Relaxed crystal structures

TiNF (R-3m), relaxed in r2SCAN+rVV10:
{"group": "R-3m", "cell": {"a": 3.288, "c": 21.185}, "sites": [["Ti", "6c", 0, 0, 0.1085], ["N", "6c", 0, 0, 0.2039], ["F", "6c", 0, 0, 0.3846]]}

ZrNF (P4/nmm), relaxed in r2SCAN+rVV10:
{"group": "P4/nmm", "origin": 1, "cell": {"a": 3.894, "c": 5.176}, "sites": [["Zr", "2c", 0, 0.5, 0.1677], ["N", "2a", 0, 0, 0], ["F", "2c", 0, 0.5, 0.5572]]}

ZrNF (P21/m), relaxed in r2SCAN+rVV10:
{"group": "P2_1/m", "cell": {"a": 4.069, "b": 3.52, "c": 5.591, "beta": 108.61}, "sites": [["Zr", "2e", 0.8274, 0.25, 0.1772], ["N", "2e", 0.2663, 0.25, 0.0456], ["F", "2e", 0.224, 0.25, 0.5519]]}

ZrNF (Fmmm), relaxed in r2SCAN+rVV10:
{"group": "Fmmm", "cell": {"a": 5.483, "b": 5.539, "c": 10.698}, "sites": [["Zr", "8i", 0, 0, 0.1671], ["N", "8f", 0.25, 0.25, 0.25], ["F", "8g", 0.2215, 0, 0]]}

HfNF (Fmmm), relaxed in r2SCAN:
{"group": "Fmmm", "cell": {"a": 5.47, "b": 5.538, "c": 10.577}, "sites": [["Hf", "8i", 0, 0, 0.1685], ["N", "8f", 0.25, 0.25, 0.25], ["F", "8g", 0.2173, 0, 0]]}

HfNF (Fmmm), relaxed in r2SCAN+rVV10:
{"group": "Fmmm", "cell": {"a": 5.452, "b": 5.52, "c": 10.55}, "sites": [["Hf", "8i", 0, 0, 0.1682], ["N", "8f", 0.25, 0.25, 0.25], ["F", "8g", 0.219, 0, 0]]}
